Relaxed surfaces of RhGeTe4 (P2/m)

Miller indices refer to the conventional cell with roughly a = 5.5 Å, b = 4.0 Å, c = 6.9 Å, beta = 90.2°. A slab's termination, or an adsorbate's site, needn't be the most stable one. Unless it was free, the lattice is the bulk crystal's, which may come from another functional.

A (100) slab (3 Ge, 3 Rh and 12 Te atoms), relaxed in r2SCAN+rVV10:
18
Lattice="4.0196 0 0 0 6.9961 0 0 0 28.0951" pbc="T T F"
Te 0 4.819 7.223
Te 2.01 1.098 7.339
Ge 2.01 3.508 8.628
Rh 0 0.02 8.767
Te 2.01 5.933 10.119
Te 0 2.163 10.265
Te 2.01 0.974 12.623
Te 0 4.743 12.57
Ge 2.01 3.402 14.048
Rh 0 6.9 14.048
Te 0 2.061 15.525
Te 2.01 5.831 15.472
Te 0 4.641 17.83
Te 2.01 0.872 17.976
Rh 0 6.785 19.328
Ge 2.01 3.297 19.467
Te 2.01 5.707 20.757
Te 0 1.986 20.872

A (111) slab (5 Ge, 5 Rh and 20 Te atoms), relaxed in r2SCAN+rVV10:
30
Lattice="6.7198 0 0 2.5039 7.6703 0 0 0 26.621" pbc="T T F"
Te 5.755 0.279 7.065
Te 7.025 3.821 7.271
Te 3.649 4.969 7.443
Rh 4.725 2.601 7.612
Te 2.396 1.365 7.682
Ge 6.133 6.396 7.683
Te 4.694 2.573 10.143
Ge 3.604 5.179 10.281
Te 6.048 6.631 10.31
Rh 2.369 1.329 10.364
Te 7.918 3.681 10.471
Te 0.031 0.054 10.629
Te 2.328 1.263 13.013
Te 3.666 5.312 13.196
Rh 0 0 13.311
Ge 1.252 3.835 13.311
Te 5.557 2.358 13.425
Te 6.896 6.407 13.608
Te 9.193 7.616 15.992
Te 1.306 3.989 16.15
Te 3.176 1.039 16.311
Ge 5.62 2.491 16.34
Rh 6.855 6.341 16.257
Te 4.53 5.098 16.478
Ge 3.091 1.275 18.938
Te 6.828 6.305 18.939
Rh 4.499 5.069 19.009
Te 5.575 2.701 19.178
Te 2.198 3.85 19.35
Te 3.469 7.391 19.556

A (20-1) slab (10 Ge, 10 Rh and 40 Te atoms), relaxed in r2SCAN+rVV10 with the first 30 atoms held:
60
Lattice="8.0391 0 0 0 15.0817 0 0 0 28.6686" pbc="T T F"
Te 0 8.027 11.508
Te 4.02 8.027 11.508
Rh 0 13.07 11.837
Rh 4.02 13.07 11.837
Te 0 3.031 12.165
Te 4.02 3.031 12.165
Te 2.01 11.57 12.764
Te 6.029 11.57 12.764
Ge 2.01 1.256 13.085
Ge 6.029 1.256 13.085
Te 2.01 6.023 13.407
Te 6.029 6.023 13.407
Te 0 14.562 14.006
Te 4.02 14.562 14.006
Rh 0 4.524 14.334
Rh 4.02 4.524 14.334
Te 0 9.566 14.663
Te 4.02 9.566 14.663
Te 2.01 3.024 15.261
Te 6.029 3.024 15.261
Ge 2.01 7.791 15.583
Ge 6.029 7.791 15.583
Te 2.01 12.559 15.905
Te 6.029 12.559 15.905
Te 0 6.016 16.503
Te 4.02 6.016 16.503
Rh 0 11.059 16.832
Rh 4.02 11.059 16.832
Te 0 1.02 17.161
Te 4.02 1.02 17.161
Te 4.017 4.909 7.224
Te 8.036 4.91 7.223
Ge 2.007 3.279 8.149
Ge 6.028 3.28 8.149
Te 2.009 8.049 8.426
Te 6.027 8.054 8.432
Rh 4.019 6.573 9.39
Rh 8.037 6.575 9.388
Te 0.002 11.574 9.638
Te 4.017 11.578 9.64
Te 2.007 5.043 10.246
Te 6.029 5.042 10.246
Ge 2.01 9.844 10.498
Ge 6.03 9.858 10.496
Te 2.008 14.604 10.904
Te 6.029 14.612 10.918
Te 2.011 9.531 17.758
Te 6.028 9.53 17.757
Ge 1.996 14.235 18.174
Ge 6.017 14.283 18.175
Te 2.018 3.92 18.296
Te 6.038 3.937 18.476
Te 4.02 12.541 19.043
Te 8.024 12.545 19.037
Rh 3.994 2.421 19.271
Rh 0.042 2.451 19.3
Te 2.028 0.899 20.265
Te 6.023 1.04 20.274
Te 3.165 4.457 20.865
Te 0.618 3.611 21.638

A (011) slab (5 Ge, 5 Rh and 20 Te atoms), relaxed in r2SCAN+rVV10:
30
Lattice="5.3851 0 0 0.1242 8.0677 0 0 0 30.7245" pbc="T T F"
Te 1.287 0.033 7.117
Te 1.67 3.777 7.365
Rh 0.107 1.935 8.443
Ge 0.319 6.065 8.43
Te 3.909 3.856 9.172
Te 3.971 0.084 9.557
Te 1.43 1.885 10.657
Te 1.563 6.131 10.777
Rh 0.003 0.001 11.852
Ge 0.108 4.011 11.995
Te 3.896 1.888 12.931
Te 4.082 6.179 13.1
Te 1.528 7.969 14.122
Te 1.568 4.156 14.241
Ge 0.062 2.031 15.362
Rh 0.124 6.065 15.362
Te 4.066 7.974 16.484
Te 4.105 4.161 16.603
Te 1.552 5.951 17.625
Te 1.613 2.174 17.794
Ge 0.016 0.051 18.73
Rh 0.121 4.062 18.873
Te 4.071 5.999 19.947
Te 4.08 2.177 20.067
Te 1.538 3.978 21.167
Te 1.6 0.206 21.553
Rh 5.403 2.127 22.281
Ge 5.315 6.065 22.294
Te 3.84 0.285 23.36
Te 4.222 4.029 23.607

A (001) slab (4 Ge, 4 Rh and 16 Te atoms), relaxed in r2SCAN+rVV10:
24
Lattice="6.7198 0 0 1.9111 6.4424 0 0 0 28.33" pbc="T T F"
Ge 5.533 1.622 7.237
Te 1.111 0.742 8.391
Te 5.343 4.076 8.391
Te 4.379 0.761 9.535
Te 1.883 3.913 9.651
Rh 4.271 3.2 10.657
Rh 8.598 6.406 10.657
Te 6.701 2.494 11.561
Te 4.191 5.636 11.731
Te 3.169 2.313 12.848
Te 7.434 5.602 12.848
Ge 3.148 4.858 14.14
Ge 5.583 1.659 14.19
Te 1.296 0.915 15.482
Te 5.561 4.204 15.482
Te 4.54 0.881 16.599
Te 2.029 4.023 16.769
Rh 0.133 0.111 17.673
Rh 4.46 3.317 17.673
Te 6.848 2.603 18.679
Te 4.352 5.756 18.795
Te 3.387 2.441 19.939
Te 7.619 5.775 19.939
Ge 3.197 4.894 21.093

A (113) slab (6 Ge, 6 Rh and 24 Te atoms), relaxed in r2SCAN+rVV10 with the first 14 atoms held:
36
Lattice="6.7198 0 0 0.5929 11.8694 0 0 0 26.9902" pbc="T T F"
Te 5.554 1.996 11.589
Te 2.568 8.036 11.831
Ge 1.252 3.332 12.227
Rh 4.908 9.267 12.227
Te 0.529 10.498 12.623
Te 3.67 4.669 12.865
Te 3.743 11.263 13.487
Te 6.883 5.434 13.729
Ge 5.567 0.73 14.125
Rh 2.504 6.665 14.125
Te 4.844 7.895 14.521
Te 1.265 2.066 14.763
Te 1.338 8.661 15.385
Te 4.479 2.832 15.628
Te 3.299 0.221 7.643
Te 6.69 1.506 8.139
Te 1.649 10.482 8.366
Rh 2.374 2.473 8.649
Te 4.668 3.728 8.698
Te 1.344 4.641 9.603
Te 5.277 10.317 9.674
Rh 0.031 0.045 10.38
Ge 3.754 5.822 10.468
Te 6.065 7.412 10.778
Te 2.309 1.227 10.859
Ge 3.717 10.161 15.896
Rh 6.787 4.059 16.004
Te 2.365 5.365 16.468
Te 6.141 11.302 16.808
Te 2.136 0.308 17.407
Te 5.677 6.119 17.354
Rh 4.397 1.544 17.78
Ge 1.291 7.474 17.856
Te 6.706 2.754 18.354
Te 3.337 3.441 19.239
Ge 5.579 4.817 19.771

A (010) slab (8 Ge, 8 Rh and 32 Te atoms), relaxed in r2SCAN+rVV10:
48
Lattice="8.7525 0 0 -2.279 8.6075 0 0 0 30.4183" pbc="T T F"
Te 3.191 6.317 7.334
Te 6.519 6.594 7.334
Ge 0.479 6.456 7.772
Te 6.199 0.215 8.703
Te 5.79 4.089 8.703
Te 0.692 4.313 9.217
Rh 3.285 4.509 9.239
Rh 6.426 8.402 9.239
Te 0.266 8.598 9.217
Te -0.018 1.651 11.117
Te 3.255 2.653 11.117
Ge 5.995 2.152 11.172
Te 3.248 6.136 11.223
Te 6.462 6.775 11.223
Ge 0.479 6.456 11.333
Te 6.09 0.176 13.076
Te 5.9 4.128 13.076
Rh 3.243 4.341 13.184
Rh 6.468 8.57 13.184
Te 0.61 4.471 13.26
Te 0.348 8.441 13.26
Te 0.015 1.74 15.174
Ge 5.995 2.152 15.205
Te 3.222 2.564 15.174
Te 3.252 6.043 15.244
Ge 0.479 6.456 15.214
Te 6.459 6.868 15.244
Rh 0.006 0.038 17.235
Te 6.126 0.167 17.158
Te 5.863 4.137 17.158
Rh 3.231 4.266 17.235
Te 0.574 4.48 17.343
Te 0.384 8.431 17.343
Ge 5.995 2.152 19.085
Te 0.011 1.833 19.195
Te 3.225 2.471 19.195
Ge 0.479 6.456 19.246
Te 3.219 5.955 19.301
Te 6.492 6.957 19.301
Te 6.208 0.009 21.201
Rh 0.048 0.205 21.179
Rh 3.189 4.099 21.179
Te 5.781 4.294 21.201
Te 0.683 4.519 21.716
Te 0.275 8.393 21.716
Ge 5.995 2.152 22.646
Te -0.046 2.013 23.084
Te 3.282 2.291 23.084

A (11-4) slab (14 Ge, 14 Rh and 56 Te atoms), relaxed in r2SCAN+rVV10:
84
Lattice="13.4397 0 0 -2.7981 14.7264 0 0 0 25.149" pbc="T T F"
Te 9.648 11.724 7.025
Ge 9.884 14.445 7.106
Te 2.244 11.694 7.63
Te -0.672 5.775 7.741
Te -0.814 10.951 7.659
Te 10.087 4.891 7.792
Te 5.904 5.895 7.952
Rh -0.797 8.34 7.99
Te 6.115 11.043 8.221
Rh 6.047 8.474 8.29
Te 7.389 14.704 8.317
Te 1.163 14.228 8.424
Te 3.207 5.24 8.563
Ge 3.194 2.549 8.764
Ge 9.893 2.574 9.012
Te 10.438 8.69 9.17
Te 3.832 8.701 9.494
Rh 10.562 11.302 9.484
Rh 3.852 11.322 9.733
Te 10.644 13.984 9.682
Te 3.92 14.002 9.845
Te 0.817 2.623 10.102
Te 0.556 8.185 10.075
Te 7.472 2.703 10.156
Te 7.456 8.302 10.335
Ge 0.49 5.399 10.374
Ge 7.203 5.489 10.401
Te 8.194 11.572 10.519
Rh 8.215 14.225 10.836
Te 1.565 11.526 10.994
Rh 1.592 14.147 11.114
Te 4.15 2.118 11.265
Te 10.943 2.123 11.382
Te 11.579 5.347 11.649
Ge 11.571 8.197 11.725
Te -1.712 10.988 11.815
Te 4.984 5.438 11.917
Ge 4.9 8.257 12.011
Te 5.104 11.105 12.025
Te 5.847 14.374 12.053
Te -0.793 14.358 12.255
Rh 1.812 2.281 12.575
Rh 8.531 2.281 12.575
Te 1.618 4.931 12.894
Te 8.418 4.915 13.096
Te 9.161 8.183 13.124
Ge 9.364 11.032 13.138
Te 9.281 13.851 13.232
Te 2.537 8.301 13.334
Ge 2.694 11.092 13.424
Te 2.686 13.942 13.5
Te 6.12 2.439 13.767
Te 12.913 2.445 13.884
Rh -0.767 5.142 14.035
Te -0.74 7.763 14.155
Rh 6.049 5.064 14.313
Te 6.071 7.716 14.63
Ge 7.062 13.799 14.748
Te 6.808 10.986 14.814
Ge 0.335 13.89 14.775
Te 2.806 1.939 15.047
Te 9.591 1.86 14.993
Te 0.269 11.104 15.074
Te 10.345 5.286 15.304
Rh 10.412 7.967 15.416
Te 3.621 5.305 15.467
Rh 3.702 7.987 15.665
Te 10.432 10.588 15.655
Te 3.827 10.599 15.979
Ge 7.17 1.988 16.137
Ge 0.429 2.013 16.385
Te -2.382 14.049 16.586
Te -0.338 5.061 16.725
Te 6.876 4.585 16.832
Te 8.149 8.246 16.928
Rh 8.218 10.815 16.859
Rh 1.622 10.948 17.159
Te 8.36 13.393 17.197
Te 1.497 13.514 17.408
Te 4.178 14.398 17.357
Te -1.419 7.595 17.519
Te 1.639 8.338 17.49
Ge 4.381 4.844 18.043
Te 4.616 7.565 18.124

A (104) slab (14 Ge, 14 Rh and 56 Te atoms), relaxed in r2SCAN+rVV10 with the first 48 atoms held:
84
Lattice="8.0391 0 0 0 22.5295 0 0 0 29.3502" pbc="T T F"
Te 2.01 1.026 11.948
Te 6.029 1.026 11.948
Te 0 20.465 12.148
Te 4.02 20.465 12.148
Rh 0 5.119 12.186
Rh 4.02 5.119 12.186
Te 0 12.302 12.224
Te 4.02 12.302 12.224
Ge 2.01 16.384 12.186
Ge 6.029 16.384 12.186
Te 2.01 9.212 12.424
Te 6.029 9.212 12.424
Te 2.01 6.145 13.62
Te 6.029 6.145 13.62
Te 0 3.055 13.82
Te 4.02 3.055 13.82
Rh 0 10.238 13.858
Rh 4.02 10.238 13.858
Te 0 17.421 13.895
Te 4.02 17.421 13.895
Ge 2.01 21.503 13.858
Ge 6.029 21.503 13.858
Te 2.01 14.331 14.096
Te 6.029 14.331 14.096
Te 2.01 11.264 15.292
Te 6.029 11.264 15.292
Ge 2.01 4.092 15.53
Ge 6.029 4.092 15.53
Te 0 8.174 15.492
Te 4.02 8.174 15.492
Rh 0 15.357 15.53
Rh 4.02 15.357 15.53
Te 0 0.01 15.567
Te 4.02 0.01 15.567
Te 2.01 19.45 15.768
Te 6.029 19.45 15.768
Te 2.01 16.383 16.964
Te 6.029 16.383 16.964
Te 0 5.129 17.239
Te 4.02 5.129 17.239
Ge 2.01 9.211 17.202
Ge 6.029 9.211 17.202
Te 0 13.293 17.164
Te 4.02 13.293 17.164
Rh 0 20.476 17.202
Rh 4.02 20.476 17.202
Te 2.01 2.04 17.44
Te 6.029 2.04 17.44
Ge 2.009 0.906 7.295
Ge 6.03 0.906 7.29
Te 4.02 2.044 8.768
Te 8.037 2.047 8.769
Ge 2.015 6.061 8.804
Ge 6.03 6.055 8.804
Te 2.008 21.457 9.133
Te 6.03 21.458 9.13
Te 0 7.103 10.369
Te 4.025 7.111 10.366
Rh 4.02 0.033 10.565
Rh 8.037 0.036 10.564
Ge 2.007 11.283 10.616
Ge 6.032 11.279 10.618
Te 2.012 4.14 10.738
Te 6.03 4.136 10.741
Te 1.994 21.547 18.597
Te 6.057 21.614 18.591
Rh 4.07 3.135 18.843
Te 4.486 18.437 18.785
Rh 8.004 3.095 18.882
Te 0.01 10.171 18.919
Te 3.964 10.122 18.975
Te 2.023 6.985 19.147
Te 6.028 7.068 19.079
Te 7.261 19.091 19.355
Te 6.036 4.249 20.232
Te 2.003 4.103 20.281
Rh 4.008 8.014 20.528
Rh 8.011 8.061 20.465
Te 7.616 1.12 20.588
Te 4.824 1.671 21.022
Te 6.031 9.144 21.898
Te 1.971 8.546 22.196
Te 0.294 6.285 22.371
Te 4.925 6.785 22.743

A (10-3) slab (10 Ge, 10 Rh and 40 Te atoms), relaxed in r2SCAN+rVV10:
60
Lattice="8.0391 0 0 0 17.7187 0 0 0 24.9697" pbc="T T F"
Ge 6.029 1.232 7.14
Te 4.095 3.089 7.622
Te 7.964 3.089 7.622
Te 6.029 6.135 7.976
Te 2.01 6.137 8.06
Te 4.033 12.578 8.503
Te 8.026 12.578 8.503
Rh 0.006 7.729 8.557
Rh 4.014 7.729 8.557
Te 2.01 9.48 8.748
Te 6.029 9.466 8.715
Te 2.01 1.158 9.356
Ge 2.01 14.072 9.429
Ge 6.029 14.125 9.451
Te 6.029 1.036 9.849
Te 0.049 16.235 9.899
Te 3.97 16.235 9.899
Rh 4.024 2.825 10.229
Rh 8.035 2.825 10.229
Te 2.01 4.504 10.551
Te 6.029 4.492 10.568
Te 4.04 7.307 11.035
Te 8.018 7.307 11.035
Ge 6.029 9.344 11.463
Ge 2.01 9.372 11.514
Te 4.039 11.19 12.145
Te 8.019 11.19 12.145
Te 2.01 13.933 12.086
Te 6.029 13.912 12.108
Rh 0 15.647 12.485
Rh 4.02 15.647 12.485
Te 0.02 2.384 12.825
Te 4 2.384 12.825
Te 2.01 17.381 12.862
Te 6.029 17.36 12.884
Ge 2.01 4.231 13.506
Ge 6.029 4.203 13.456
Te 0.021 6.268 13.935
Te 3.999 6.268 13.935
Te 2.01 9.083 14.402
Te 6.029 9.071 14.419
Rh 0.004 10.749 14.74
Rh 4.015 10.749 14.74
Te 2.01 12.538 15.12
Te 4.069 15.059 15.071
Te 7.99 15.059 15.071
Ge 2.01 17.168 15.519
Ge 6.029 17.221 15.541
Te 6.029 12.416 15.614
Te 6.029 4.095 16.221
Te 2.01 4.109 16.255
Rh 4.026 5.846 16.412
Rh 8.033 5.846 16.412
Te 0.013 0.996 16.466
Te 4.007 0.996 16.466
Te 6.029 7.437 16.91
Te 2.01 7.439 16.993
Te 0.076 10.486 17.348
Te 3.944 10.486 17.348
Ge 2.01 12.343 17.83

A (21-1) slab (5 Ge, 5 Rh and 20 Te atoms), relaxed in r2SCAN+rVV10:
30
Lattice="8.0686 0 0 3.922 8.8456 0 0 0 26.5223" pbc="T T F"
Te 6.385 0.347 7.03
Te 6.034 8.355 7.735
Ge 4.309 0.597 8.551
Rh 7.985 0.224 9.095
Te 3.764 3.073 9.231
Te 8.13 2.752 9.26
Te 5.933 0.007 10.63
Te 1.673 0.094 11.01
Ge 6.042 2.846 11
Rh 1.895 2.752 11.168
Te 10.112 5.421 11.433
Te 5.878 5.564 11.38
Te 8.061 2.703 12.96
Te 3.825 2.862 12.999
Rh 4.005 5.531 13.261
Ge 8.039 5.531 13.261
Te 4.185 8.199 13.523
Te 8.018 8.358 13.563
Te 10.2 5.497 15.142
Te 5.966 5.64 15.09
Rh 6.114 8.309 15.354
Te 2.415 2.121 15.513
Ge 10.036 8.215 15.522
Te 6.224 2.209 15.893
Te 4.246 7.988 17.292
Te 7.948 8.309 17.263
Rh 4.172 1.991 17.427
Ge 7.847 1.618 17.972
Te 1.976 2.706 18.787
Te 5.771 1.869 19.493

A (213) slab (7 Ge, 7 Rh and 28 Te atoms), relaxed in r2SCAN+rVV10 with the first 18 atoms held:
42
Lattice="9.6314 0 0 -0.4136 9.6673 0 0 0 26.4855" pbc="T T F"
Rh 7.954 3.271 11.185
Ge 2.931 8.104 11.185
Te 0.711 4.183 11.813
Te 8.776 0.844 11.947
Te 5.454 8.969 12.049
Te 3.888 5.629 12.182
Ge 1.667 1.708 12.811
Rh 6.276 6.542 12.811
Te 8.665 7.454 13.439
Te 7.098 4.114 13.573
Te 4.191 2.573 13.675
Te 2.21 8.9 13.809
Rh 5.012 0.145 14.437
Ge -0.01 4.979 14.437
Te 7.401 1.058 15.065
Te 5.421 7.385 15.199
Te 2.513 5.843 15.301
Te 0.947 2.504 15.435
Te 8.395 6.907 7.015
Te 0.653 8.974 7.26
Rh 1.158 6.527 8.114
Te 1.715 4.028 8.439
Te 3.62 7.097 8.484
Te 8.898 2.494 8.808
Te 6.982 8.644 8.847
Rh 0.049 0.037 9.621
Ge 4.487 4.749 9.734
Te 2.507 0.885 10.114
Te 5.702 2.294 10.185
Te 7.043 5.667 10.394
Te 0.417 7.286 10.414
Ge 8.079 8.173 15.937
Rh 3.331 3.433 16.008
Te 4.24 1.019 16.825
Te 5.731 4.289 16.758
Te 8.899 5.771 17.126
Te 0.736 9.025 17.058
Rh 1.693 6.652 17.523
Ge 6.757 1.882 17.593
Te 3.986 7.559 18.4
Te 2.483 4.257 18.455
Ge 4.93 5.188 19.226
